Relaxed structures: AuSbAs

Hydrostatic pressure was applied to AuSbAs. The atoms and the lattice relaxed at each pressure.

AuSbAs (P213), relaxed in PBEsol+SOC (our DFT code):
{"group": "P2_13", "cell": {"a": 6.429}, "sites": [["As", "4a", 0.1183, 0.8817, 0.3817], ["Au", "4a", 0.0125, 0.0125, 0.0125], ["Sb", "4a", 0.1222, 0.6222, 0.8778]]}

AuSbAs (P213), relaxed in N12 (VASP):
{"group": "P2_13", "cell": {"a": 6.436}, "sites": [["As", "4a", 0.1166, 0.8834, 0.3834], ["Au", "4a", 0.0135, 0.0135, 0.0135], ["Sb", "4a", 0.1213, 0.6213, 0.8787]]}

AuSbAs (P213), relaxed in HSE06 (our DFT code):
{"group": "P2_13", "cell": {"a": 6.468}, "sites": [["As", "4a", 0.1177, 0.8823, 0.3823], ["Au", "4a", 0.0114, 0.0114, 0.0114], ["Sb", "4a", 0.1198, 0.6198, 0.8802]]}

AuSbAs (P213), at 1 GPa, relaxed in r2SCAN (VASP):
{"group": "P2_13", "cell": {"a": 6.469}, "sites": [["As", "4a", 0.118, 0.882, 0.382], ["Au", "4a", 0.0106, 0.0106, 0.0106], ["Sb", "4a", 0.1194, 0.6194, 0.8806]]}

AuSbAs (P213), at 1 GPa, relaxed in PBEsol (VASP):
{"group": "P2_13", "cell": {"a": 6.416}, "sites": [["As", "4a", 0.1184, 0.8816, 0.3816], ["Au", "4a", 0.0123, 0.0123, 0.0123], ["Sb", "4a", 0.1226, 0.6226, 0.8774]]}

AuSbAs (P213), at 1 GPa, relaxed in PBEsol+SOC (our DFT code):
{"group": "P2_13", "cell": {"a": 6.408}, "sites": [["As", "4a", 0.1183, 0.8817, 0.3817], ["Au", "4a", 0.0126, 0.0126, 0.0126], ["Sb", "4a", 0.1225, 0.6225, 0.8775]]}

AuSbAs (P213), at 1 GPa, relaxed in N12 (VASP):
{"group": "P2_13", "cell": {"a": 6.412}, "sites": [["As", "4a", 0.1165, 0.8835, 0.3835], ["Au", "4a", 0.0137, 0.0137, 0.0137], ["Sb", "4a", 0.1219, 0.6219, 0.8781]]}

AuSbAs (P213), at 1 GPa, relaxed in HSE06 (our DFT code):
{"group": "P2_13", "cell": {"a": 6.446}, "sites": [["As", "4a", 0.1177, 0.8823, 0.3823], ["Au", "4a", 0.0115, 0.0115, 0.0115], ["Sb", "4a", 0.1202, 0.6202, 0.8798]]}

AuSbAs (P213), at 2 GPa, relaxed in r2SCAN (VASP):
{"group": "P2_13", "cell": {"a": 6.447}, "sites": [["As", "4a", 0.1181, 0.8819, 0.3819], ["Au", "4a", 0.0108, 0.0108, 0.0108], ["Sb", "4a", 0.1198, 0.6198, 0.8802]]}

AuSbAs (P213), at 2 GPa, relaxed in PBEsol (VASP):
{"group": "P2_13", "cell": {"a": 6.395}, "sites": [["As", "4a", 0.1184, 0.8816, 0.3816], ["Au", "4a", 0.0124, 0.0124, 0.0124], ["Sb", "4a", 0.1229, 0.6229, 0.8771]]}

AuSbAs (P213), at 2 GPa, relaxed in PBEsol+SOC (our DFT code):
{"group": "P2_13", "cell": {"a": 6.388}, "sites": [["As", "4a", 0.1183, 0.8817, 0.3817], ["Au", "4a", 0.0127, 0.0127, 0.0127], ["Sb", "4a", 0.1228, 0.6228, 0.8772]]}

AuSbAs (P213), at 2 GPa, relaxed in N12 (VASP):
{"group": "P2_13", "cell": {"a": 6.389}, "sites": [["As", "4a", 0.1166, 0.8834, 0.3834], ["Au", "4a", 0.0138, 0.0138, 0.0138], ["Sb", "4a", 0.1223, 0.6223, 0.8777]]}

AuSbAs (P213), at 2 GPa, relaxed in HSE06 (our DFT code):
{"group": "P2_13", "cell": {"a": 6.424}, "sites": [["As", "4a", 0.1177, 0.8823, 0.3823], ["Au", "4a", 0.0117, 0.0117, 0.0117], ["Sb", "4a", 0.1205, 0.6205, 0.8795]]}

AuSbAs (P213), at 4 GPa, relaxed in r2SCAN (VASP):
{"group": "P2_13", "cell": {"a": 6.406}, "sites": [["As", "4a", 0.1182, 0.8818, 0.3818], ["Au", "4a", 0.0111, 0.0111, 0.0111], ["Sb", "4a", 0.1204, 0.6204, 0.8796]]}

AuSbAs (P213), at 4 GPa, relaxed in PBEsol (VASP):
{"group": "P2_13", "cell": {"a": 6.357}, "sites": [["As", "4a", 0.1184, 0.8816, 0.3816], ["Au", "4a", 0.0127, 0.0127, 0.0127], ["Sb", "4a", 0.1234, 0.6234, 0.8766]]}

AuSbAs (P213), at 4 GPa, relaxed in PBEsol+SOC (our DFT code):
{"group": "P2_13", "cell": {"a": 6.35}, "sites": [["As", "4a", 0.1183, 0.8817, 0.3817], ["Au", "4a", 0.013, 0.013, 0.013], ["Sb", "4a", 0.1234, 0.6234, 0.8766]]}

AuSbAs (P213), at 4 GPa, relaxed in N12 (VASP):
{"group": "P2_13", "cell": {"a": 6.347}, "sites": [["As", "4a", 0.1164, 0.8836, 0.3836], ["Au", "4a", 0.0142, 0.0142, 0.0142], ["Sb", "4a", 0.1232, 0.6232, 0.8768]]}

AuSbAs (P213), at 4 GPa, relaxed in HSE06 (our DFT code):
{"group": "P2_13", "cell": {"a": 6.384}, "sites": [["As", "4a", 0.1177, 0.8823, 0.3823], ["Au", "4a", 0.012, 0.012, 0.012], ["Sb", "4a", 0.1212, 0.6212, 0.8788]]}
